Relaxed structures from a DFT study of an O vacancy near the interface of Al2O3 on Si(001)

They can include metastable forms and reference structures, such as a clean host or a free molecule. Learned potentials proposed many of the starting structures, and made any amorphous part.

A periodic cell (Al54H4O92Si104, charge +1, net moment 1 μB), relaxed in r2SCAN:
254
Lattice="10.8885 0 0 0 10.8885 0 0.0498 0.3116 31.9149" pbc="T T T"
O 4.089 7.112 0.077
Si 8.412 2.564 0.534
Si 0.26 5.363 0.489
Si 5.16 5.95 0.54
Si 6.069 10.427 0.479
Si 10.735 0.427 0.645
Si 2.625 3.244 0.601
Si 7.795 8.767 0.63
Si 3.104 8.286 0.677
Si 6.904 1.342 1.835
Si 9.641 4.145 1.84
Si 1.444 6.989 1.782
Si 6.861 6.988 1.839
Si 1.466 1.598 1.881
Si 9.54 9.703 1.88
Si 4.124 4.377 1.964
Si 4.363 9.698 1.98
Si 5.536 2.846 3.128
Si 8.27 5.59 3.134
Si 2.884 0.194 3.186
Si 0.074 8.318 3.163
Si 8.243 0.141 3.344
Si 0.062 2.859 3.31
Si 2.732 5.672 3.309
Si 5.582 8.281 3.365
Si 6.896 4.225 4.515
Si 1.461 9.698 4.52
Si 4.186 1.551 4.588
Si 1.416 4.256 4.644
Si 9.6 6.959 4.555
Si 9.606 1.506 4.671
Si 4.143 6.972 4.665
Si 6.916 9.65 4.706
Si 5.531 5.566 5.935
Si 0.109 0.129 5.955
Si 5.519 0.167 5.984
Si 2.804 2.882 5.965
Si 8.225 2.897 5.966
Si 0.052 5.618 5.976
Si 8.279 8.284 6.008
Si 2.782 8.355 5.968
Si 1.444 1.502 7.331
Si 6.881 1.528 7.349
Si 4.171 4.232 7.319
Si 9.585 4.25 7.34
Si 6.879 6.925 7.335
Si 1.431 6.977 7.336
Si 4.143 9.692 7.344
Si 9.641 9.67 7.336
Si 2.783 0.144 8.715
Si 8.264 0.146 8.685
Si 0.058 2.86 8.685
Si 5.505 2.885 8.701
Si 2.809 5.595 8.677
Si 8.234 5.591 8.719
Si 0.084 8.327 8.715
Si 5.512 8.306 8.686
Si 4.147 1.512 10.049
Si 1.433 4.225 10.029
Si 6.893 9.669 10.039
Si 9.597 1.503 10.091
Si 6.874 4.228 10.074
Si 4.162 6.939 10.071
Si 9.591 6.985 10.06
Si 1.421 9.677 10.1
Si 5.546 0.172 11.373
Si 2.761 2.838 11.399
Si 8.19 2.842 11.443
Si 0.069 5.604 11.365
Si 5.561 5.61 11.447
Si 2.781 8.287 11.422
Si 8.232 8.328 11.444
Si 0.056 0.141 11.482
Si 4.188 4.166 12.696
Si 9.559 4.276 12.699
Si 4.198 9.681 12.679
Si 1.423 1.507 12.841
Si 1.402 6.92 12.783
Si 6.847 1.473 12.858
Si 6.923 6.974 12.864
Si 9.536 9.694 12.864
Si 2.845 5.513 13.994
Si 10.844 2.927 14.056
Si 10.89 8.258 14.147
Si 5.538 8.425 14.109
Si 2.874 10.969 14.081
Si 5.452 2.836 14.177
Si 8.29 5.563 14.201
Si 8.17 0.157 14.307
Si 1.477 4.167 15.332
Si 4.175 6.95 15.267
Si 1.44 9.624 15.376
Si 6.846 4.196 15.507
Si 4.107 1.453 15.594
Si 9.494 1.684 15.572
Si 9.597 6.941 15.665
Si 6.772 9.685 15.734
Si 0.475 0.581 16.38
Si 2.142 2.264 16.535
Si 5.702 5.865 16.645
Si 2.732 8.138 16.616
Si 0.504 5.767 16.674
Si 7.94 8.049 16.993
Si 5.633 0.449 17.105
Si 7.931 2.788 17.06
O 1.676 6.934 17.356
O 6.836 6.851 17.41
O 6.926 1.485 17.585
H 4.826 5.25 17.672
O 3.695 8.826 17.718
H 0.167 0.266 17.828
O 2.078 2.36 18.207
O 0.416 5.027 18.164
O 8.529 8.72 18.353
O 8.202 3.438 18.506
O 5.261 0.348 18.788
Al 1.531 0.778 19.148
Al 1.647 6.204 19.091
Al 1.014 3.58 19.249
O 1.59 9.899 19.215
Al 4.06 8.455 19.35
Al 6.847 1.106 19.52
O 2.508 4.628 19.504
O 0.237 1.948 19.667
O 3.199 6.963 19.735
O 5.766 8.011 19.661
O 8.511 0.477 19.75
O 5.7 5.156 19.785
Al 8.753 9.568 19.837
O 8.279 5.741 20.008
O 0.396 7.136 20.031
Al 7.547 3.942 20.142
Al 3.991 5.339 20.102
Al 6.708 6.571 20.093
O 6.345 2.558 20.349
O 2.755 1.052 20.403
Al 0.868 8.869 20.383
Al 4.432 0.42 20.527
O 0.098 4.518 20.536
Al 9.721 1.544 20.64
Al 9.943 5.958 20.594
O 4.196 9.554 20.745
O 10.215 9.582 20.731
O 8.892 3.02 21.101
O 7.809 8.662 21.052
Al 5.987 9.081 21.097
O 6.269 10.917 21.054
O 3.853 5.303 21.919
O 6.358 6.697 21.879
O 4.457 1.667 21.977
Al 2.663 1.752 22.025
O 10.438 0.838 22.083
O 1.793 3.283 22.135
O 7 4.206 22.088
O 1.385 9.178 22.084
Al 5.935 2.703 22.202
Al 0.082 4.309 22.303
O 9.684 5.726 22.371
Al 10.58 9.952 22.544
Al 4.845 6.523 22.736
Al 8.163 8.452 22.836
O 7.34 1.751 22.89
Al 8.448 3.183 22.887
Al 2.558 4.647 22.923
O 6.148 9.152 22.879
Al 6.793 10.959 22.903
O 1.143 5.62 23.029
O 9.963 8.28 23.058
Al 7.222 5.622 23.237
O 3.952 7.892 23.22
O 1.903 0.87 23.302
O 8.357 10.208 23.297
O 10.217 3.085 23.382
Al 2.404 8.679 23.401
Al 0.231 1.541 23.698
Al 10.837 6.831 23.741
O 5.436 2.978 24.013
O 7.75 7.187 24.017
O 5.563 5.692 24.09
O 8.086 4.374 24.274
Al 4.944 9.242 24.28
O 10.667 10.726 24.297
O 5.697 10.961 24.36
O 3.111 4.102 24.458
O 1.363 7.842 24.535
O 3.206 9.793 24.567
Al 4.818 4.358 24.88
Al 9.042 10.531 24.914
Al 5.111 1.561 25.002
Al 2.18 0.389 25.065
O 10.313 6.062 25.261
O 3.45 1.572 25.434
O 0.994 1.957 25.378
Al 8.892 5.103 25.622
Al 7.339 7.729 25.695
O 5.634 8.33 25.663
O 8.428 9.158 25.807
Al 2.301 3.106 25.854
O 8.56 0.912 26
Al 1.864 8.328 26.198
O 1.453 10.147 26.409
O 1.822 4.862 26.491
O 7.713 6.126 26.456
O 5.829 2.046 26.558
O 4.54 4.464 26.615
O 3.358 7.38 26.828
O 9.858 4.278 26.882
Al 0.304 5.662 26.898
Al 7.35 1.409 27.119
Al 3.258 5.625 27.212
O 0.662 7.458 27.158
Al 5.069 8.084 27.443
Al 8.181 9.656 27.53
O 2.877 2.753 27.561
Al 4.711 2.873 27.72
O 7.152 8.252 27.714
Al 0.427 10.855 27.713
Al 9.666 2.971 28.006
O 9.926 9.726 27.973
O 7.949 2.646 28.189
Al 7.532 6.572 28.21
O 7.056 10.902 28.151
O 10.582 1.492 28.332
O 5.581 6.534 28.317
O 4.653 9.441 28.386
Al 10.615 8.108 28.514
O 9.304 6.986 28.658
O 0.501 5.368 28.773
O 4.453 1.365 28.856
Al 2.707 1.617 28.884
O 1.814 10.992 28.884
O 5.576 3.771 29.009
O 3.231 5.241 29.029
Al 5.441 10.765 29.119
O 7.93 5.189 29.28
Al 7.252 3.608 29.544
Al 4.968 5.379 29.48
Al 9.734 5.452 29.618
O 9.954 3.534 29.68
Al 1.725 4.532 29.711
O 0.674 8.578 29.82
O 1.64 2.716 29.87
Al 10.854 2.032 30.136
Al 1.48 9.959 30.317
O 5.806 10.885 30.817
O 0.428 0.403 30.999
O 5.578 5.542 31.065
O 7.566 3.153 31.156
O 10.265 6.053 31.167
H 8.261 8.699 31.159
H 3.508 2.963 31.437
O 2.692 9.639 31.454
O 1.612 4.681 31.621
O 9.806 1.954 31.841

A periodic cell (Al54H4O92Si104, charge +2), relaxed in r2SCAN:
254
Lattice="10.8885 0 0 0 10.8885 0 0.0498 0.3116 31.9149" pbc="T T T"
O 4.093 7.112 0.075
Si 8.414 2.562 0.532
Si 0.263 5.362 0.485
Si 5.163 5.95 0.537
Si 6.074 10.426 0.473
Si 10.736 0.424 0.643
Si 2.628 3.243 0.595
Si 7.798 8.765 0.621
Si 3.108 8.286 0.671
Si 6.905 1.34 1.83
Si 9.644 4.145 1.835
Si 1.447 6.989 1.774
Si 6.864 6.988 1.832
Si 1.469 1.596 1.873
Si 9.54 9.7 1.874
Si 4.125 4.377 1.957
Si 4.367 9.698 1.974
Si 5.537 2.846 3.118
Si 8.272 5.59 3.124
Si 2.886 0.194 3.175
Si 0.076 8.316 3.153
Si 8.244 0.139 3.335
Si 0.066 2.857 3.3
Si 2.733 5.672 3.299
Si 5.585 8.281 3.355
Si 6.897 4.224 4.501
Si 9.602 6.959 4.543
Si 1.462 9.698 4.506
Si 4.188 1.551 4.576
Si 1.418 4.257 4.632
Si 9.608 1.505 4.658
Si 4.145 6.972 4.651
Si 6.918 9.65 4.695
Si 0.11 0.128 5.939
Si 8.226 2.896 5.95
Si 5.532 5.566 5.919
Si 5.52 0.167 5.969
Si 2.806 2.883 5.95
Si 0.053 5.617 5.962
Si 8.281 8.284 5.993
Si 2.783 8.356 5.952
Si 1.445 1.503 7.312
Si 6.882 1.528 7.332
Si 4.172 4.234 7.302
Si 9.585 4.25 7.323
Si 6.879 6.925 7.316
Si 1.432 6.978 7.319
Si 4.144 9.693 7.326
Si 9.642 9.671 7.319
Si 2.784 0.146 8.694
Si 8.265 0.147 8.667
Si 0.058 2.86 8.665
Si 5.506 2.887 8.682
Si 2.811 5.596 8.659
Si 8.233 5.591 8.699
Si 0.084 8.328 8.696
Si 5.512 8.307 8.666
Si 4.147 1.514 10.026
Si 1.433 4.226 10.007
Si 9.591 6.984 10.038
Si 6.891 9.671 10.019
Si 9.597 1.504 10.071
Si 6.874 4.229 10.055
Si 4.163 6.942 10.051
Si 1.421 9.68 10.077
Si 0.068 5.604 11.346
Si 5.544 0.175 11.355
Si 2.762 2.841 11.381
Si 8.193 2.846 11.425
Si 5.559 5.61 11.43
Si 2.785 8.296 11.404
Si 8.229 8.326 11.426
Si 0.054 0.138 11.464
Si 4.187 4.169 12.681
Si 9.56 4.278 12.684
Si 4.197 9.69 12.667
Si 1.421 1.506 12.819
Si 6.848 1.476 12.835
Si 1.402 6.925 12.755
Si 6.917 6.976 12.847
Si 9.536 9.689 12.843
Si 2.847 5.521 13.983
Si 10.838 2.928 14.055
Si 10.89 8.261 14.136
Si 5.532 8.429 14.106
Si 2.873 10.97 14.085
Si 5.455 2.845 14.165
Si 8.289 5.56 14.195
Si 8.17 0.15 14.288
Si 1.47 4.181 15.322
Si 4.166 6.957 15.265
Si 1.431 9.628 15.377
Si 6.842 4.2 15.506
Si 4.115 1.462 15.59
Si 9.489 1.674 15.562
Si 9.598 6.942 15.657
Si 6.774 9.687 15.726
Si 0.472 0.591 16.384
Si 2.152 2.283 16.561
Si 5.692 5.867 16.647
Si 2.721 8.14 16.634
Si 0.494 5.756 16.7
Si 7.945 8.06 17
Si 5.632 0.45 17.126
Si 7.928 2.79 17.071
O 1.665 6.925 17.355
O 6.835 6.862 17.371
O 6.926 1.483 17.578
H 4.823 5.256 17.68
O 3.692 8.821 17.729
H 0.189 0.3 17.834
O 2.079 2.345 18.224
O 0.419 5.004 18.171
O 8.528 8.731 18.356
O 8.201 3.448 18.506
O 5.257 0.35 18.792
Al 1.644 6.197 19.113
Al 1.527 0.774 19.192
O 1.578 9.9 19.212
Al 1.016 3.576 19.29
Al 4.066 8.445 19.362
Al 6.845 1.099 19.548
O 2.512 4.622 19.506
O 0.232 1.948 19.68
O 3.196 6.958 19.735
O 5.774 8.007 19.66
O 8.511 0.477 19.755
O 5.696 5.16 19.785
Al 8.751 9.566 19.853
O 8.276 5.744 20.011
O 0.39 7.137 20.029
Al 3.991 5.336 20.121
Al 6.706 6.568 20.124
Al 7.548 3.943 20.157
O 2.756 1.047 20.427
O 6.344 2.56 20.352
Al 0.866 8.869 20.395
O 0.1 4.53 20.547
Al 4.432 0.414 20.554
Al 9.935 5.964 20.615
Al 9.717 1.542 20.66
O 4.198 9.547 20.75
O 10.214 9.585 20.738
O 8.893 3.024 21.105
O 7.811 8.651 21.059
Al 5.989 9.07 21.111
O 6.269 10.911 21.055
O 3.849 5.306 21.929
O 6.346 6.702 21.892
O 4.462 1.663 21.986
Al 2.668 1.758 22.05
O 10.442 0.836 22.092
O 1.797 3.289 22.13
O 6.999 4.21 22.092
O 1.388 9.18 22.088
Al 5.936 2.705 22.218
Al 0.078 4.315 22.319
O 9.675 5.721 22.38
Al 10.579 9.952 22.559
Al 4.838 6.523 22.758
O 7.344 1.751 22.886
Al 8.45 3.185 22.899
Al 2.554 4.649 22.936
Al 8.168 8.451 22.851
O 6.152 9.157 22.888
Al 6.798 10.958 22.918
O 1.14 5.624 23.036
O 9.967 8.276 23.061
O 3.951 7.898 23.223
O 1.902 0.873 23.314
Al 7.22 5.621 23.255
O 8.365 10.208 23.299
O 10.219 3.083 23.387
Al 2.405 8.686 23.412
Al 0.231 1.539 23.717
Al 10.843 6.838 23.762
O 5.439 2.976 24.02
O 7.748 7.187 24.026
O 5.561 5.687 24.101
O 8.086 4.37 24.281
Al 4.945 9.246 24.293
O 10.667 10.723 24.306
O 5.702 10.964 24.369
O 3.111 4.097 24.463
O 1.365 7.846 24.544
O 3.211 9.802 24.569
Al 4.817 4.353 24.892
Al 9.042 10.536 24.925
Al 5.112 1.56 25.015
Al 2.183 0.39 25.08
O 10.311 6.061 25.269
O 3.451 1.575 25.442
O 0.994 1.956 25.389
Al 8.891 5.1 25.633
Al 7.338 7.729 25.709
O 5.632 8.327 25.667
O 8.424 9.163 25.812
Al 2.299 3.107 25.868
O 8.559 0.93 25.99
Al 1.863 8.326 26.212
O 1.454 10.145 26.415
O 1.821 4.863 26.494
O 7.71 6.121 26.46
O 5.83 2.049 26.565
O 4.536 4.461 26.623
O 3.357 7.379 26.833
O 9.859 4.275 26.887
Al 0.303 5.66 26.908
Al 7.353 1.41 27.121
Al 3.257 5.625 27.22
O 0.659 7.456 27.166
Al 5.066 8.081 27.448
Al 8.181 9.649 27.541
O 2.874 2.752 27.57
Al 4.709 2.87 27.729
O 7.151 8.246 27.715
Al 0.427 10.853 27.719
Al 9.665 2.968 28.012
O 9.926 9.722 27.979
O 7.058 10.9 28.149
O 7.949 2.643 28.195
Al 7.529 6.566 28.215
O 10.581 1.49 28.335
O 5.579 6.531 28.321
O 4.652 9.44 28.387
Al 10.613 8.104 28.523
O 9.301 6.983 28.662
O 0.499 5.365 28.778
O 4.452 1.362 28.859
Al 2.707 1.613 28.891
O 1.814 10.988 28.887
O 5.573 3.768 29.015
O 3.23 5.24 29.035
Al 5.442 10.764 29.117
O 7.929 5.184 29.284
Al 7.249 3.605 29.547
Al 4.966 5.376 29.483
Al 9.732 5.449 29.622
O 9.955 3.531 29.686
Al 1.724 4.527 29.711
O 0.674 8.572 29.829
O 1.64 2.711 29.878
Al 10.854 2.028 30.137
Al 1.481 9.955 30.318
O 5.811 10.885 30.814
O 0.427 0.398 30.999
O 5.584 5.539 31.066
O 7.563 3.15 31.159
O 10.263 6.054 31.17
H 8.266 8.696 31.152
H 3.514 2.964 31.432
O 2.696 9.643 31.455
O 1.613 4.681 31.622
O 9.807 1.951 31.844

A periodic cell (Al54H4O92Si104, charge +2), relaxed in r2SCAN:
254
Lattice="10.8885 0 0 0 10.8885 0 0.0498 0.3116 31.9149" pbc="T T T"
O 4.108 7.107 0.046
Si 6.088 10.434 0.439
Si 8.399 2.57 0.523
Si 0.259 5.382 0.497
Si 5.174 5.945 0.521
Si 2.63 3.26 0.596
Si 3.12 8.287 0.628
Si 7.811 8.772 0.598
Si 10.737 0.433 0.661
Si 6.907 1.342 1.82
Si 9.646 4.146 1.829
Si 1.463 7.006 1.762
Si 6.878 6.992 1.807
Si 1.478 1.61 1.872
Si 4.375 9.704 1.935
Si 9.547 9.7 1.869
Si 4.138 4.386 1.953
Si 5.551 2.853 3.109
Si 8.285 5.6 3.112
Si 0.094 8.327 3.144
Si 2.905 0.2 3.156
Si 8.256 0.146 3.323
Si 0.076 2.869 3.296
Si 2.749 5.688 3.288
Si 5.596 8.291 3.326
Si 6.917 4.231 4.49
Si 9.621 6.965 4.529
Si 1.484 9.707 4.494
Si 9.626 1.508 4.647
Si 4.206 1.555 4.561
Si 1.436 4.268 4.62
Si 4.167 6.982 4.638
Si 6.931 9.654 4.676
Si 0.135 0.137 5.928
Si 2.828 2.891 5.933
Si 8.25 2.904 5.936
Si 0.075 5.628 5.949
Si 5.556 5.574 5.909
Si 2.808 8.366 5.939
Si 5.543 0.174 5.953
Si 8.303 8.293 5.976
Si 1.474 1.512 7.298
Si 6.91 1.532 7.315
Si 4.198 4.235 7.29
Si 9.614 4.255 7.308
Si 6.909 6.933 7.303
Si 1.458 6.986 7.303
Si 4.172 9.701 7.312
Si 9.669 9.676 7.304
Si 2.841 5.606 8.641
Si 2.815 0.154 8.68
Si 8.296 0.154 8.652
Si 0.095 2.874 8.65
Si 5.538 2.886 8.669
Si 8.266 5.596 8.683
Si 0.113 8.334 8.682
Si 5.545 8.319 8.651
Si 4.189 1.505 10.018
Si 9.634 1.516 10.046
Si 1.473 4.237 9.998
Si 6.902 4.238 10.035
Si 4.196 6.952 10.03
Si 9.629 6.982 10.025
Si 6.932 9.673 10.008
Si 1.458 9.684 10.06
Si 0.118 5.621 11.343
Si 0.09 0.148 11.434
Si 5.583 0.161 11.358
Si 2.819 2.854 11.36
Si 8.237 2.865 11.395
Si 5.588 5.623 11.409
Si 2.825 8.302 11.39
Si 8.263 8.313 11.411
Si 4.226 4.193 12.677
Si 9.594 4.301 12.665
Si 4.251 9.654 12.681
Si 1.477 1.513 12.772
Si 6.897 1.496 12.8
Si 1.459 6.941 12.76
Si 6.94 6.97 12.84
Si 9.586 9.676 12.801
Si 10.908 2.946 13.991
Si 2.893 5.53 14.009
Si 2.928 10.983 14.046
Si 5.54 2.894 14.142
Si 0.061 8.291 14.129
Si 8.327 5.583 14.19
Si 5.553 8.368 14.158
Si 8.2 11.012 14.212
Si 1.466 4.219 15.319
Si 9.591 1.605 15.414
Si 4.211 6.883 15.39
Si 1.535 9.633 15.367
Si 4.174 1.51 15.509
Si 6.934 4.195 15.547
Si 9.63 6.983 15.625
Si 6.814 9.705 15.696
Si 0.578 0.616 16.323
Si 2.231 2.334 16.496
Si 0.484 5.806 16.709
Si 2.688 8.068 16.68
Si 5.828 5.859 16.783
Si 8.124 2.67 16.939
Si 5.657 0.494 17.047
Si 8.037 8.148 17
O 1.543 6.982 17.244
O 6.921 6.971 17.32
O 7.062 1.406 17.5
H 0.21 0.431 17.77
O 3.558 8.64 17.905
H 5.234 5.251 18.026
O 2.21 2.409 18.175
O 0.272 5.031 18.151
O 8.653 3.285 18.334
O 8.578 8.785 18.383
O 5.214 0.49 18.697
Al 1.567 0.841 19.065
Al 1.04 3.672 19.123
O 1.316 10.044 19.277
Al 7.026 0.891 19.376
O 2.432 4.832 19.428
Al 3.648 8.129 19.543
O 8.798 0.601 19.646
O 0.386 2.085 19.634
Al 1.013 6.104 19.636
O 5.205 7.24 19.849
Al 8.02 3.679 19.932
O 7.682 5.447 19.858
Al 8.617 9.632 19.92
O 10.506 7.198 20.01
O 2.084 7.5 20.088
O 6.796 2.426 20.182
O 6.882 10.134 20.245
Al 4.377 0.235 20.328
O 2.789 1.005 20.446
Al 5.966 5.696 20.364
Al 0.747 8.791 20.363
Al 9.916 1.561 20.595
O 0.299 4.682 20.561
Al 8.927 6.603 20.608
O 4.31 9.406 20.577
O 5.017 4.195 20.657
Al 3.321 4.365 20.821
Al 6 8.626 20.897
O 10.071 9.6 20.905
O 7.949 8.06 21.054
O 9.219 3.122 21.169
O 5.283 0.943 21.677
Al 1.834 1.514 21.849
O 2.251 3.267 21.84
O 0.074 0.944 21.897
Al 6.012 2.644 21.899
O 6.116 6.457 21.964
Al 10.342 4.495 22.075
O 7.075 4.049 22.201
O 3.283 5.538 22.198
O 9.045 5.735 22.169
O 1.342 9.262 22.154
O 6.099 9.154 22.638
Al 10.58 9.969 22.581
Al 6.615 10.942 22.727
O 7.431 1.644 22.823
Al 4.63 6.418 22.892
Al 8.193 8.374 22.863
Al 8.355 3.093 23.097
Al 2.11 4.58 23.098
O 0.624 5.479 23.126
O 8.275 10.158 23.124
Al 7.189 5.542 23.236
O 9.977 8.261 23.227
O 3.961 7.941 23.27
O 10.191 3.084 23.426
Al 2.411 8.726 23.413
O 1.875 1.122 23.538
O 5.196 2.795 23.77
Al 10.878 6.942 24.013
O 7.615 7.17 24.018
Al 0.191 1.657 24.053
O 5.445 5.525 24.14
Al 4.967 9.222 24.204
O 10.457 10.873 24.207
O 8.065 4.341 24.4
O 5.753 10.883 24.356
O 2.854 3.969 24.509
O 3.231 9.882 24.506
O 1.462 7.809 24.598
Al 4.632 4.154 24.767
Al 8.809 10.617 24.778
Al 5.09 1.482 24.948
Al 2.274 0.401 25.167
O 10.222 6.177 25.437
O 3.488 1.568 25.626
O 5.59 8.325 25.64
O 0.928 1.921 25.689
Al 8.845 5.12 25.728
Al 7.283 7.733 25.698
O 8.312 9.235 25.732
O 8.495 1.04 25.868
Al 2.234 3.133 26.033
Al 1.893 8.328 26.286
O 1.447 10.137 26.383
O 5.836 2.116 26.456
O 4.415 4.383 26.53
O 7.647 6.143 26.486
O 1.761 4.912 26.553
O 9.85 4.291 26.942
O 3.362 7.379 26.85
Al 0.259 5.705 27.032
Al 7.333 1.476 27.061
Al 3.253 5.619 27.216
O 0.68 7.498 27.238
Al 5.054 8.089 27.43
Al 8.151 9.685 27.477
O 2.821 2.815 27.692
Al 4.679 2.858 27.67
O 7.147 8.272 27.703
Al 0.402 10.911 27.674
O 9.898 9.753 27.899
Al 9.639 2.985 28.062
O 7.039 10.945 28.067
O 7.92 2.671 28.184
Al 7.506 6.59 28.229
O 5.561 6.543 28.311
O 10.527 1.494 28.383
O 4.646 9.454 28.359
Al 10.561 8.162 28.535
O 9.301 6.975 28.635
O 4.448 1.357 28.807
O 0.485 5.377 28.848
O 1.787 10.998 28.862
Al 2.7 1.614 28.95
O 5.548 3.78 28.956
O 3.219 5.263 29.035
Al 5.45 10.776 29.079
O 7.902 5.209 29.306
Al 7.21 3.624 29.543
Al 4.951 5.381 29.472
O 9.928 3.548 29.725
Al 1.731 4.52 29.733
Al 9.707 5.463 29.667
O 1.615 2.704 29.934
O 0.559 8.629 29.876
Al 10.825 2.038 30.175
Al 1.452 9.974 30.313
O 5.835 10.901 30.774
O 0.439 0.417 31.019
O 7.544 3.144 31.146
O 5.582 5.517 31.051
H 8.286 8.709 31.128
O 10.232 6.088 31.203
H 3.518 2.996 31.423
O 2.717 9.62 31.382
O 1.615 4.703 31.628
O 9.793 1.948 31.849
